Relaxed surfaces of Sr20Au16Ag17 (Cm)

Miller indices refer to the conventional cell with roughly a = 16.4 Å, b = 9.5 Å, c = 18.6 Å, beta = 98.5°. A slab's termination, or an adsorbate's site, needn't be the most stable one. Unless it was free, the lattice is the bulk crystal's, which may come from another functional.

A (001) slab (17 Ag, 16 Au and 20 Sr atoms), relaxed in r2SCAN+rVV10 with the first 26 atoms held:
53
Lattice="9.4654 0 0 4.7327 8.2053 0 0 0 32.4903" pbc="T T F"
Ag 9.465 5.516 12.034
Ag 4.733 5.51 12.109
Sr 4.733 2.436 13.522
Sr 9.465 2.453 13.545
Sr 7.114 7.221 13.582
Sr 11.817 7.221 13.582
Ag 7.094 4.154 14.883
Ag 11.836 4.154 14.883
Au 4.733 5.587 15.11
Au 9.465 5.578 15.111
Au 2.367 1.489 15.701
Au 7.098 1.489 15.701
Ag 4.733 0.046 15.931
Ag 9.465 0.047 15.922
Sr 4.733 3.151 17.256
Sr 9.465 3.152 17.266
Sr 7.101 6.489 17.326
Sr 11.83 6.489 17.326
Ag 2.367 1.388 18.656
Ag 7.099 1.388 18.656
Au 4.733 8.148 18.882
Au 9.465 8.147 18.892
Au 2.364 4.057 19.471
Au 7.102 4.057 19.471
Ag 4.733 5.48 19.7
Ag 9.465 5.487 19.721
Ag 4.733 5.519 7.784
Sr 9.465 2.94 9.821
Sr 4.733 3.01 9.775
Sr 7.011 6.648 9.817
Sr 11.92 6.648 9.817
Ag 2.377 1.394 11.286
Ag 7.088 1.394 11.286
Au 9.465 8.194 11.33
Au 9.465 0.011 11.437
Au 2.366 4.1 11.803
Au 7.099 4.1 11.803
Sr 4.733 2.414 20.976
Sr 9.465 2.413 20.979
Sr 7.096 7.196 21.048
Sr 11.835 7.196 21.048
Ag 7.099 4.14 22.527
Ag 11.831 4.14 22.527
Au 4.733 5.549 22.791
Au 9.465 5.55 22.808
Au 2.367 1.447 23.195
Au 7.098 1.447 23.195
Ag 4.733 0.051 23.267
Ag 9.465 0.051 23.272
Sr 4.733 2.977 24.722
Sr 9.465 2.973 24.728
Sr 7.095 6.713 24.775
Sr 11.835 6.713 24.775

A (112) slab (34 Ag, 32 Au and 40 Sr atoms), relaxed in r2SCAN+rVV10 with the first 44 atoms held:
106
Lattice="9.4723 0 0 -2.4231 25.67 0 0 0 26.9073" pbc="T T F"
Sr 2.553 2.451 11.341
Ag 7.058 14.468 11.27
Au 0.034 20.582 11.53
Sr 6.769 22.8 11.51
Sr 2.646 22.534 11.711
Sr -0.365 17.249 11.8
Au -0.069 24.846 11.761
Au -0.001 9.12 11.857
Ag 2.345 19.068 11.928
Ag 2.325 15.218 12.001
Au 4.736 9.419 12.14
Sr 5.033 17.034 12.126
Au 4.654 25.208 12.093
Sr 2.042 11.757 12.213
Sr 7.348 11.491 12.437
Au 4.641 13.702 12.396
Sr 4.502 6.138 12.593
Sr 0.193 5.997 12.699
Ag 7.09 19.817 12.655
Ag 7.079 8.099 12.766
Au -0.107 14.132 12.799
Ag 2.335 8.673 13.296
Ag -0.033 22.796 13.612
Au 2.415 17.318 14.09
Sr 2.109 25.478 14.111
Ag 4.689 11.621 14.231
Ag 4.696 23.403 14.187
Sr -2.196 25.327 14.249
Sr 4.425 19.984 14.44
Au 7.139 17.738 14.489
Sr 0.269 19.691 14.654
Au 7.043 22.029 14.743
Au 7.123 6.206 14.755
Sr 6.742 14.415 14.763
Ag -0.041 12.371 14.95
Ag -0.02 16.228 14.884
Au 2.369 6.575 15.1
Sr 2.67 14.195 15.079
Au 2.286 22.362 15.053
Sr -0.337 8.899 15.187
Au 2.268 10.864 15.348
Sr 4.998 8.628 15.382
Sr 2.185 3.312 15.601
Ag 4.719 16.994 15.623
Ag 7.132 2.988 7.912
Ag 2.372 3.325 8.308
Sr 4.88 5.183 8.272
Sr -0.155 5.26 8.368
Au 7.117 23.179 8.423
Ag -0.02 17.516 8.537
Sr -0.141 25.559 8.451
Sr 4.844 25.37 8.621
Au 2.373 23.431 8.738
Au 4.758 2.07 8.92
Sr 2.091 20.026 8.886
Au 0.002 2.167 9.032
Ag 4.702 22.012 8.985
Au 2.382 12.043 9.091
Ag 4.685 18.009 9.129
Sr 7.323 19.885 9.139
Sr 4.478 14.524 9.226
Au 7.113 12.316 9.392
Sr 0.186 14.281 9.4
Au 7.033 16.599 9.48
Sr 6.891 8.972 9.682
Ag -0.027 10.931 9.723
Ag -0.021 22.59 9.696
Au 2.293 16.87 9.83
Sr 2.503 8.737 9.906
Ag 2.387 5.486 10.219
Ag 4.717 11.465 10.348
Ag 2.338 25.655 10.69
Ag 0.005 0.354 11.033
Au 4.773 20.162 11.063
Sr 7.04 2.604 11.17
Sr 7.134 3.106 15.69
Ag 4.728 5.407 15.812
Au 7.005 11.278 15.817
Ag -0.041 5.782 16.162
Ag 4.662 25.51 16.173
Ag 7.056 19.956 16.512
Sr -0.232 22.611 17.005
Au 0.011 14.575 17.054
Ag 2.326 20.501 17.149
Ag 2.321 8.903 17.226
Sr 4.892 22.45 17.248
Au 4.746 14.848 17.399
Sr 2.119 17.157 17.489
Au 4.661 19.125 17.496
Sr 4.455 11.563 17.747
Ag 7.091 13.433 17.749
Sr 7.298 16.912 17.669
Au 4.658 3.622 17.833
Au -0.083 19.38 17.786
Ag 7.073 9.433 17.897
Au -0.07 3.725 17.954
Sr 0.207 11.426 18.001
Au -0.076 8.012 18.141
Sr 6.924 6.06 18.242
Sr 4.734 0.543 18.28
Ag 2.327 13.928 18.342
Sr 9.326 0.621 18.398
Sr 2.429 5.943 18.412
Au 4.662 8.272 18.465
Ag 2.306 2.61 18.769
Ag 7.012 2.761 18.925

A (11-3) slab (34 Ag, 32 Au and 40 Sr atoms), relaxed in r2SCAN+rVV10 with the first 43 atoms held:
106
Lattice="9.4723 0 0 2.3477 29.6842 0 0 0 25.658" pbc="T T F"
Sr 9.7 11.141 10.891
Ag 7.082 26.698 10.94
Sr 2.105 5.414 11.081
Au 2.459 2.1 11.22
Au 7.078 9.005 11.209
Ag 4.77 3.652 11.412
Sr 7.421 5.654 11.354
Sr 11.499 29.522 11.485
Au 2.354 8.708 11.6
Au 4.75 20.962 11.589
Sr 5.079 0.174 11.675
Sr 9.149 24.044 11.826
Ag 2.343 26.04 11.754
Au 9.485 20.707 11.913
Au 4.65 27.593 11.948
Sr 5.011 24.263 12.078
Ag 9.497 2.997 12.225
Sr 6.928 18.56 12.239
Ag 2.349 22.181 12.226
Au 9.398 27.231 12.414
Sr 2.509 18.713 12.456
Ag 7.12 11.257 12.812
Ag 7.092 21.707 12.846
Au 4.819 5.67 13.314
Sr 2.216 14.214 13.331
Ag 2.369 0.213 13.502
Ag 2.39 10.74 13.47
Sr 7.296 14.399 13.489
Sr 9.193 8.647 13.659
Au 9.567 5.312 13.769
Au 4.709 12.215 13.769
Ag 2.399 6.867 13.95
Sr 5.069 8.872 13.906
Sr 6.787 3.038 14.048
Au 9.466 11.938 14.129
Au 2.382 24.171 14.148
Sr 2.713 3.381 14.233
Ag 9.446 29.251 14.315
Sr 6.799 27.229 14.367
Au 9.409 1.115 14.504
Au 7.137 23.862 14.548
Sr 2.632 27.476 14.611
Ag 7.133 6.202 14.781
Ag 2.396 4.696 7.828
Sr 6.926 7.678 8.276
Sr 2.55 7.911 8.398
Sr 4.504 2.262 8.525
Ag 7.106 4.291 8.506
Au 2.416 28.792 8.462
Ag 9.464 23.31 8.644
Au 9.462 5.737 8.692
Sr 0.278 2.448 8.778
Au 7.144 28.578 8.804
Ag 7.122 0.332 8.853
Sr 4.51 26.38 8.898
Au 4.703 5.521 9.046
Sr 9.676 26.637 9.044
Au 7.071 17.598 9.34
Sr 2.177 20.906 9.277
Ag 4.696 22.912 9.287
Sr 7.251 21.06 9.419
Au 7.045 24.35 9.453
Au 2.365 17.386 9.689
Ag 4.751 29.549 9.651
Sr 9.328 15.477 9.792
Ag 4.682 18.836 9.822
Au 2.308 24.11 9.839
Sr 4.842 15.496 9.966
Ag 9.467 18.668 10.091
Ag 9.481 7.989 10.303
Ag 7.098 13.138 10.588
Au 7.182 2.418 10.703
Sr 4.562 11.01 10.8
Ag 4.756 7.567 10.878
Sr 4.55 21.7 14.818
Sr 9.673 21.835 14.894
Ag 9.454 25.306 14.864
Au 4.682 0.793 15.015
Ag 4.737 24.88 15.432
Ag 2.361 19.463 15.618
Ag 4.752 14.18 15.658
Sr 9.435 17.311 15.823
Au 2.429 8.763 15.899
Ag 9.492 14.002 15.955
Sr 4.777 17.336 15.976
Ag 9.464 3.349 16.071
Au 2.362 15.392 16.159
Au 7.166 8.541 16.277
Sr 6.95 11.811 16.257
Au 7.123 15.296 16.412
Ag 9.514 9.972 16.46
Sr 2.562 11.951 16.465
Sr 4.539 6.251 16.674
Au 9.51 27.372 16.668
Sr 9.701 6.509 16.828
Sr 2.115 0.762 16.939
Ag 4.744 2.875 16.867
Au 7.069 4.314 16.916
Au 4.747 27.153 17.013
Ag 4.748 9.564 17.098
Sr 7.361 0.948 17.201
Ag 7.105 28.602 17.211
Au 2.326 4.101 17.259
Sr 2.195 24.981 17.323
Sr 7.286 25.226 17.463
Ag 2.345 28.198 17.874

A (001) slab (17 Ag, 16 Au and 20 Sr atoms), relaxed in r2SCAN+rVV10 with the first 24 atoms held:
53
Lattice="9.4654 0 0 4.7327 8.2053 0 0 0 31.8412" pbc="T T F"
Ag 7.094 4.154 12.817
Ag 11.836 4.154 12.817
Au 4.733 5.587 13.044
Au 9.465 5.578 13.044
Au 2.367 1.489 13.634
Au 7.098 1.489 13.634
Ag 4.733 0.046 13.864
Ag 9.465 0.047 13.855
Sr 4.733 3.151 15.189
Sr 9.465 3.152 15.199
Sr 7.101 6.489 15.26
Sr 11.83 6.489 15.26
Ag 2.367 1.388 16.59
Ag 7.099 1.388 16.59
Au 4.733 8.148 16.816
Au 9.465 8.147 16.826
Au 2.364 4.057 17.405
Au 7.102 4.057 17.405
Ag 4.733 5.48 17.633
Ag 9.465 5.487 17.654
Sr 4.733 2.419 18.927
Sr 9.465 2.405 18.938
Sr 7.078 7.203 18.991
Sr 11.852 7.203 18.991
Sr 4.733 2.926 7.736
Sr 9.465 2.926 7.744
Sr 7.094 6.667 7.792
Sr 11.836 6.667 7.792
Ag 2.366 1.383 9.243
Ag 7.099 1.383 9.243
Au 4.733 8.193 9.334
Au 9.465 8.191 9.317
Au 2.366 4.09 9.714
Au 7.1 4.09 9.714
Ag 4.733 5.498 9.994
Ag 9.465 5.499 9.984
Sr 4.733 2.444 11.47
Sr 9.465 2.449 11.474
Sr 7.104 7.223 11.541
Sr 11.827 7.223 11.541
Ag 7.099 4.151 20.478
Ag 11.832 4.151 20.478
Au 4.733 5.55 20.715
Au 9.465 5.557 20.722
Au 2.376 1.458 21.111
Au 7.09 1.458 21.111
Ag 4.733 0.049 21.203
Ag 9.465 0.054 21.289
Sr 4.733 2.981 22.66
Sr 9.465 2.99 22.678
Sr 7.111 6.708 22.74
Sr 11.82 6.708 22.74
Ag 9.465 0.115 24.172

A (31-1) slab (51 Ag, 48 Au and 60 Sr atoms), relaxed in r2SCAN+rVV10 with the first 60 atoms held:
159
Lattice="16.3986 0 0 6.8116 18.6535 0 0 0 29.0989" pbc="T T F"
Sr 3.925 3.408 11.998
Au 6.811 5.103 11.951
Au 15.008 5.512 12.001
Ag 17.761 5.619 11.999
Sr 4.211 7.168 11.972
Sr 12.236 7.143 12.399
Sr 15.129 10.65 12.436
Ag 9.538 12.172 12.845
Au 12.29 12.209 12.808
Sr 6.949 14.363 12.827
Sr 6.725 10.61 12.866
Au 20.482 12.658 12.885
Ag 17.733 12.884 12.945
Ag 20.455 15.67 13.311
Sr 15.192 18.129 13.266
Sr 14.819 14.339 13.441
Au 17.691 15.891 13.387
Ag 12.261 16.707 13.433
Au 9.489 16.464 13.471
Au 5.499 0.997 13.714
Ag 2.729 0.76 13.751
Au 13.697 1.582 13.792
Sr 16.576 3.126 13.761
Ag 10.935 1.8 13.879
Sr 6.611 17.986 13.917
Ag 13.658 4.551 14.233
Sr 8.031 3.091 14.331
Au 10.904 4.808 14.297
Ag 5.443 5.325 14.338
Au 2.697 5.307 14.378
Sr 8.281 6.821 14.363
Sr 16.226 6.855 14.687
Ag 13.66 8.926 14.78
Sr 19.198 10.354 14.834
Sr 10.755 10.319 15.177
Ag 13.634 11.759 15.182
Au 16.395 11.913 15.161
Au 8.184 12.399 15.235
Sr 11.083 14.065 15.197
Ag 5.429 12.589 15.293
Sr 19.29 17.843 15.617
Ag 8.157 15.354 15.652
Au 21.794 15.595 15.739
Sr 18.923 14.055 15.779
Au 13.586 16.178 15.821
Ag 16.359 16.411 15.783
Ag 6.827 0.474 16.101
Au 9.598 0.701 16.065
Sr 4.25 2.832 16.096
Au 1.391 1.285 16.15
Ag 15.025 1.505 16.224
Sr 10.706 17.691 16.265
Ag 17.759 4.331 16.587
Au 15.006 4.512 16.65
Sr 12.12 2.817 16.698
Au 6.804 4.921 16.7
Ag 9.558 5.028 16.698
Sr 12.407 6.577 16.671
Sr 4.032 6.552 17.098
Sr 6.925 10.059 17.135
Sr 4.168 7.498 7.938
Sr 7.025 11.135 7.949
Ag 17.827 12.812 8.021
Au 20.586 12.759 8.172
Au 12.478 13.106 8.192
Sr 14.974 11.117 8.324
Ag 9.722 13.591 8.253
Sr 15.239 14.891 8.25
Ag 12.131 15.933 8.553
Sr 0.303 0.075 8.705
Ag 20.388 17.413 8.728
Au 9.403 16.403 8.751
Au 17.613 17.1 8.842
Sr 6.624 14.901 8.851
Ag 11.048 1.287 9.002
Au 13.833 1.568 9.073
Au 5.626 2.226 9.136
Ag 2.852 2.583 9.114
Sr 8.521 3.762 9.159
Sr 14.824 18.58 9.331
Ag 5.464 5.04 9.493
Au 2.655 5.403 9.588
Ag 13.618 6.118 9.621
Sr 16.207 3.727 9.688
Au 10.867 6.006 9.774
Sr 16.552 7.519 9.938
Ag 5.474 9.453 10.106
Sr 11.045 10.936 10.116
Sr 8.019 7.454 10.221
Sr 19.015 10.932 10.412
Au 8.278 12.551 10.419
Sr 19.286 14.689 10.393
Ag 5.516 12.344 10.547
Au 16.451 12.93 10.478
Ag 13.699 13.144 10.651
Sr 11.102 18.449 10.75
Ag 16.327 15.923 11.009
Au 13.567 16.204 10.97
Sr 10.726 14.649 11.131
Au 21.785 16.763 11.08
Ag 8.143 17.038 11.152
Au 1.482 1.377 11.314
Sr 12.47 3.461 11.268
Au 9.647 1.847 11.41
Ag 15.119 1.106 11.467
Ag 6.888 2.088 11.57
Sr 18.93 18.293 11.564
Ag 9.554 4.883 11.933
Ag 17.764 11.609 17.484
Au 20.519 11.64 17.547
Sr 14.931 10.041 17.606
Au 12.293 12.048 17.615
Ag 9.546 12.297 17.594
Sr 15.127 13.782 17.552
Ag 12.183 15.101 17.953
Sr 6.962 17.538 17.984
Au 9.435 15.336 18.125
Ag 20.383 16.109 18.06
Au 17.628 15.825 18.201
Sr 6.623 13.73 18.257
Ag 10.965 0.157 18.374
Sr 8.385 2.514 18.357
Au 13.699 0.476 18.493
Ag 2.776 1.227 18.523
Au 5.533 0.951 18.561
Sr 14.808 17.388 18.774
Ag 5.417 3.949 18.865
Au 2.672 4.237 19.012
Ag 13.542 4.773 18.994
Sr 16.235 2.474 19.108
Au 10.792 4.629 19.124
Sr 16.486 6.185 19.059
Sr 10.994 9.717 19.278
Sr 7.949 6.218 19.422
Ag 5.49 8.398 19.503
Sr 18.916 9.68 19.595
Au 8.235 11.172 19.775
Sr 19.292 13.495 19.808
Au 16.452 11.889 19.874
Ag 5.475 11.117 19.953
Ag 13.662 12.065 20.04
Sr 11.094 17.243 20.205
Sr 10.588 13.405 20.344
Ag 16.264 14.697 20.416
Au 13.48 14.923 20.364
Au 21.685 15.65 20.446
Ag 8.067 15.89 20.541
Au 1.491 0.072 20.701
Au 9.712 0.758 20.768
Sr 12.421 2.423 20.773
Sr 18.829 17.159 20.82
Ag 21.92 18.474 20.825
Ag 6.987 1.249 20.961
Ag 9.228 3.498 21.184
Au 15.062 4.355 21.222
Sr 4.155 6.063 21.19
Sr 3.857 2.261 21.293
Au 6.533 4.05 21.38
Ag 17.771 4.345 21.493

A (310) slab (51 Ag, 48 Au and 60 Sr atoms), relaxed in r2SCAN+rVV10 with the first 61 atoms held:
159
Lattice="16.3986 0 0 -1.3917 18.6636 0 0 0 29.1027" pbc="T T F"
Sr 12.407 8.327 12.01
Sr 14.92 11.882 12.008
Sr 4.25 4.557 12.397
Ag 9.558 6.834 12.425
Sr 4.032 8.41 12.43
Ag 1.36 6.132 12.494
Au 15.006 6.323 12.509
Au 6.804 6.731 12.454
Sr 12.478 0.912 12.85
Au 1.391 3.074 12.838
Au 9.598 2.487 12.902
Ag 15.025 3.305 12.854
Ag 6.827 2.276 12.995
Sr 12.12 4.694 12.982
Sr 2.88 15.813 13.394
Ag 8.155 18.231 13.371
Sr 3.895 0.928 13.515
Ag -0.046 17.176 13.511
Au 13.591 17.43 13.534
Au 5.383 18.015 13.466
Au 8.191 13.722 13.902
Au -0.02 14.21 13.851
Ag 13.624 14.408 13.859
Sr 10.995 12.13 13.978
Ag 5.431 13.578 13.96
Sr 10.72 15.95 13.961
Ag 5.457 10.735 14.285
Sr 2.552 12.183 14.318
Sr 0.078 8.592 14.411
Sr 8.022 8.707 14.716
Sr 8.373 4.865 14.759
Au 10.893 7.131 14.807
Ag 13.638 7.139 14.764
Ag 5.455 6.363 14.857
Au 2.7 6.628 14.854
Sr 0.177 1.208 15.199
Au 13.695 2.793 15.25
Au 5.494 3.378 15.178
Ag 2.732 3.611 15.207
Ag 10.924 2.573 15.345
Sr -0.172 4.975 15.319
Sr 6.941 16.116 15.722
Ag 12.253 18.537 15.719
Au 9.481 18.311 15.816
Sr 7.995 1.233 15.865
Ag 4.049 17.503 15.862
Au 1.285 17.735 15.879
Au 12.282 14.027 16.246
Au 4.076 14.48 16.208
Ag 1.326 14.714 16.209
Sr 15.121 12.424 16.279
Ag 9.53 14 16.291
Sr 14.811 16.247 16.322
Sr 4.203 8.938 16.706
Sr 6.717 12.493 16.705
Sr 12.445 5.168 17.093
Ag 1.355 7.445 17.122
Sr 12.228 9.021 17.126
Ag 9.556 6.743 17.191
Au 6.803 6.934 17.206
Au 15 7.342 17.151
Sr 12.646 3.927 7.782
Ag 9.707 5.386 7.769
Au 14.985 6.115 7.841
Ag 1.309 6.361 7.766
Au 6.967 5.562 8.046
Sr 12.337 7.776 7.99
Ag 6.945 2.717 8.103
Au 1.628 2.015 8.183
Au 9.735 2.518 8.197
Sr 4.401 0.378 8.289
Ag 15.253 1.534 8.289
Sr 3.994 4.316 8.322
Ag -0.159 17.896 8.644
Sr 11.148 15.149 8.808
Ag 8.028 16.301 8.846
Au 13.498 17.436 8.833
Sr 12.112 0.315 8.939
Au 5.287 16.746 8.922
Ag 13.665 12.954 9.148
Ag 5.572 13.887 9.146
Au 8.341 13.487 9.194
Sr 2.517 15.285 9.341
Au 0.013 12.819 9.353
Ag 13.754 10.218 9.534
Sr 8.338 7.958 9.652
Sr 2.83 11.298 9.667
Sr 10.797 11.525 9.847
Sr 0.237 4.241 9.971
Ag 5.418 6.679 10.031
Au 2.68 6.558 10.132
Sr -0.239 8.064 10.096
Ag 13.65 5.639 10.249
Au 10.921 6.025 10.167
Sr 8.378 0.558 10.359
Au 13.785 2.671 10.439
Au 5.551 2.257 10.518
Ag 11.034 2.986 10.57
Sr 8.067 4.357 10.645
Ag 2.798 2.026 10.684
Sr 15.161 15.486 10.871
Au 9.46 17.121 11.124
Au 1.269 17.66 11.053
Ag 4.02 17.955 11.081
Sr 16.214 0.613 11.211
Ag 12.221 16.844 11.228
Au 4.14 13.427 11.501
Au 12.334 13.829 11.488
Sr 6.954 11.812 11.564
Ag 1.382 13.423 11.639
Ag 9.589 14.108 11.571
Sr 6.607 15.64 11.659
Ag 6.865 3.922 17.495
Sr 4.269 1.531 17.553
Ag 15.058 2.891 17.633
Au 1.419 3.156 17.648
Au 9.626 3.676 17.602
Sr 3.956 5.334 17.825
Ag 1.278 0.165 18.002
Sr 11.059 16.439 18.097
Ag 8.082 17.808 18.146
Au 13.527 18.589 18.196
Au 5.334 18.09 18.257
Sr 12.106 1.578 18.356
Ag 5.448 15.058 18.487
Ag 13.664 14.143 18.604
Au 0.025 14.303 18.645
Au 8.192 14.805 18.596
Sr 2.838 12.741 18.654
Sr 2.501 16.572 18.751
Sr 8.387 9.25 18.893
Ag 13.563 11.282 18.973
Sr -0.199 9.453 19.105
Sr 10.759 12.845 19.107
Sr 0.233 5.519 19.398
Au 2.73 7.913 19.405
Ag 5.475 7.889 19.515
Ag 13.648 6.934 19.579
Au 10.831 7.24 19.55
Sr 8.384 1.805 19.79
Au 13.798 4.087 19.803
Au 5.583 3.346 19.894
Ag 11.036 4.43 19.924
Sr 7.94 5.636 19.913
Ag 2.808 3.081 20.084
Sr -1.23 16.698 20.298
Au 2.555 0.268 20.446
Sr 16.082 1.832 20.419
Ag 5.342 0.558 20.453
Au 9.386 18.282 20.519
Ag 12.165 18.035 20.637
Sr 6.849 12.986 20.747
Au 12.366 15.184 20.819
Au 4.124 14.605 20.888
Ag 9.573 15.439 20.937
Sr 6.507 16.821 20.904
Ag 1.375 14.524 21.067
Sr 12.266 9.323 21.197
Sr 14.831 13.003 21.255

A (11-2) slab (34 Ag, 32 Au and 40 Sr atoms), relaxed in r2SCAN+rVV10 with the first 37 atoms held:
106
Lattice="9.4723 0 0 -2.3954 23.8285 0 0 0 28.0877" pbc="T T F"
Ag -0.035 13.719 11.812
Sr 6.785 15.668 11.757
Sr 2.618 15.857 12.049
Ag -0.04 17.654 12.141
Ag 4.724 13.172 12.258
Au 0.076 0.001 12.472
Sr -0.351 21.101 12.625
Au 2.27 19.126 12.658
Au 2.429 23.382 12.84
Sr 5.047 21.397 12.879
Au 7.011 18.668 13.031
Ag 2.377 5.566 13.181
Ag 7.128 1.034 13.35
Sr 4.449 2.835 13.448
Sr 0.326 3.001 13.738
Ag 7.119 4.92 13.713
Ag 2.39 0.206 14.019
Au 0.007 15.307 14.068
Sr 2.185 12.822 14.188
Au -0.034 6.296 14.321
Sr 6.945 8.342 14.322
Au 4.742 14.988 14.33
Sr 7.238 12.925 14.433
Sr 2.553 8.489 14.516
Au 4.723 5.948 14.613
Ag 2.339 21.049 14.665
Ag 7.078 16.361 14.952
Sr 4.406 18.266 14.961
Sr 0.268 18.426 15.254
Ag 7.072 20.231 15.319
Ag 2.349 15.765 15.456
Au 7.187 2.581 15.652
Au -0.094 21.707 15.841
Sr 6.756 23.691 15.803
Au 2.459 2.128 16.03
Sr 5.079 0.149 16.061
Au 4.655 21.254 16.219
Sr 7.109 7.846 7.939
Au 4.697 1.204 8.021
Au 4.717 9.868 8.011
Sr 2.165 3.246 8.072
Au -0.002 9.875 8.088
Sr 7.268 3.285 8.197
Sr 2.349 7.845 8.222
Au 0.007 0.831 8.361
Ag 7.102 15.69 8.494
Ag 2.365 11.115 8.634
Sr -0.188 13.23 8.601
Sr 4.888 13.301 8.79
Ag 7.08 10.867 8.915
Ag 2.335 15.161 9.009
Sr 2.155 18.607 9.391
Au 4.683 16.506 9.509
Au 0.041 21.037 9.514
Sr 7.302 18.844 9.643
Au -0.049 16.215 9.837
Au 4.793 20.741 9.83
Ag 7.097 22.277 10.017
Ag 4.727 2.91 10.133
Sr 6.81 0.173 10.211
Sr 2.659 0.355 10.49
Ag 0.003 2.372 10.593
Au 2.373 12.763 10.829
Ag 2.373 21.464 10.882
Sr -0.215 5.729 11.132
Sr 4.574 10.21 11.072
Au 7.105 12.446 11.128
Au 2.33 3.697 11.165
Sr 0.127 10.312 11.16
Sr 4.945 5.873 11.258
Ag 2.305 7.813 11.41
Au 7.074 3.338 11.455
Ag 4.701 18.407 11.516
Ag 0.017 7.959 16.501
Ag 4.776 3.486 16.625
Sr 2.152 5.385 16.599
Sr 7.356 5.559 16.899
Ag 4.752 7.522 16.858
Ag 0.027 2.838 17.174
Au 7.124 17.883 17.221
Sr 4.599 10.851 17.333
Sr -0.232 15.334 17.365
Sr 0.16 10.942 17.473
Sr 4.969 15.486 17.511
Au 2.392 17.572 17.535
Au 7.1 8.796 17.597
Ag 7.076 12.915 17.778
Au 2.367 8.505 17.866
Ag -0.026 23.532 17.865
Ag 4.733 18.96 18.02
Sr 2.104 20.832 18.146
Sr 7.334 20.953 18.428
Ag -0.023 18.429 18.55
Ag 4.726 22.917 18.477
Au -0.028 0.493 18.862
Au 4.783 5.042 18.862
Sr 6.93 2.425 19.084
Au 0.043 4.776 19.149
Au 4.709 0.198 19.172
Sr 2.573 2.634 19.276
Ag 7.059 10.746 19.543
Ag 2.398 6.104 19.662
Sr -0.166 7.97 19.857
Ag 2.424 10.347 19.882
Sr 4.943 8.065 20.01
Ag 7.107 5.609 20.177

A (101) slab (34 Ag, 32 Au and 40 Sr atoms), relaxed in r2SCAN+rVV10 with the first 53 atoms held:
106
Lattice="9.4654 0 0 0 26.6619 0 0 0 25.0283" pbc="T T F"
Ag 2.366 20.699 10.173
Ag 7.099 20.699 10.173
Au 0 26.52 10.236
Au 4.733 26.498 10.206
Au 0 15.347 10.408
Au 4.733 15.354 10.402
Ag 2.376 9.709 10.591
Ag 7.089 9.709 10.591
Ag 0 4.251 10.814
Sr 2.405 2.075 10.925
Sr 7.06 2.075 10.925
Ag 2.364 25.349 11.043
Ag 7.101 25.349 11.043
Sr 0 23.064 11.14
Ag 2.371 14.165 11.233
Ag 7.094 14.165 11.233
Sr 4.733 23.061 11.157
Au 0 19.822 11.347
Au 4.733 19.816 11.339
Sr 4.733 11.983 11.446
Sr 2.365 17.541 11.371
Sr 7.101 17.541 11.371
Sr 2.304 6.506 11.51
Sr 7.161 6.506 11.51
Sr 0 12.012 11.451
Au 4.733 8.704 11.579
Au 0 8.782 11.633
Au 2.363 23.898 13.396
Au 7.103 23.898 13.396
Sr 0 26.091 13.487
Sr 4.733 26.135 13.452
Sr 0 15.097 13.643
Sr 4.733 15.09 13.637
Sr 2.387 20.645 13.56
Sr 7.078 20.645 13.56
Au 2.367 12.814 13.671
Au 7.098 12.814 13.671
Ag 0 18.482 13.79
Ag 4.733 18.463 13.779
Ag 4.733 7.261 13.932
Sr 2.381 9.563 13.863
Sr 7.084 9.563 13.863
Ag 0 7.309 13.991
Sr 0 3.902 14.061
Sr 4.733 3.894 14.133
Ag 0 22.903 14.4
Ag 4.733 22.983 14.487
Au 2.364 17.28 14.603
Au 7.102 17.28 14.603
Au 2.369 6.115 14.777
Au 7.096 6.115 14.777
Ag 0 11.929 14.831
Ag 4.733 11.935 14.839
Sr 0 5.298 7.858
Sr 0 20.901 7.932
Sr 4.733 20.911 7.942
Sr 2.332 26.438 7.875
Sr 7.134 26.438 7.875
Au 2.372 3.286 8.076
Au 7.093 3.286 8.076
Sr 2.367 15.431 8.136
Sr 7.098 15.431 8.136
Sr 4.733 5.23 8.204
Au 2.366 18.719 8.151
Au 7.099 18.719 8.151
Ag 0 24.326 8.218
Ag 4.733 24.361 8.235
Sr 0 9.844 8.401
Sr 4.733 9.834 8.377
Ag 4.733 1.963 8.454
Ag 0 13.245 8.459
Ag 4.733 13.24 8.453
Ag 0 2.097 8.664
Au 2.373 23.13 8.864
Au 7.093 23.13 8.864
Au 2.367 12.002 9.074
Au 7.098 12.002 9.074
Ag 0 17.74 9.057
Ag 4.733 17.743 9.05
Au 0 20.615 15.921
Au 4.733 20.609 15.912
Ag 2.368 14.887 15.95
Ag 7.097 14.887 15.95
Au 0 9.505 16.128
Au 4.733 9.507 16.142
Ag 2.318 4.027 16.548
Ag 7.147 4.027 16.548
Ag 4.733 25.055 16.453
Ag 2.365 19.383 16.554
Ag 7.101 19.383 16.554
Sr 2.352 22.781 16.653
Sr 7.114 22.781 16.653
Sr 2.496 0.77 16.823
Sr 6.969 0.77 16.823
Au 0 2.621 16.846
Ag 2.362 8.316 16.793
Ag 7.103 8.316 16.793
Au 0 13.916 16.858
Au 4.733 13.916 16.866
Sr 0 17.199 16.884
Sr 4.733 17.203 16.873
Au 4.733 2.907 17.072
Sr 0 6.239 17.132
Sr 4.733 6.267 17.145
Sr 2.364 11.733 17.077
Sr 7.101 11.733 17.077
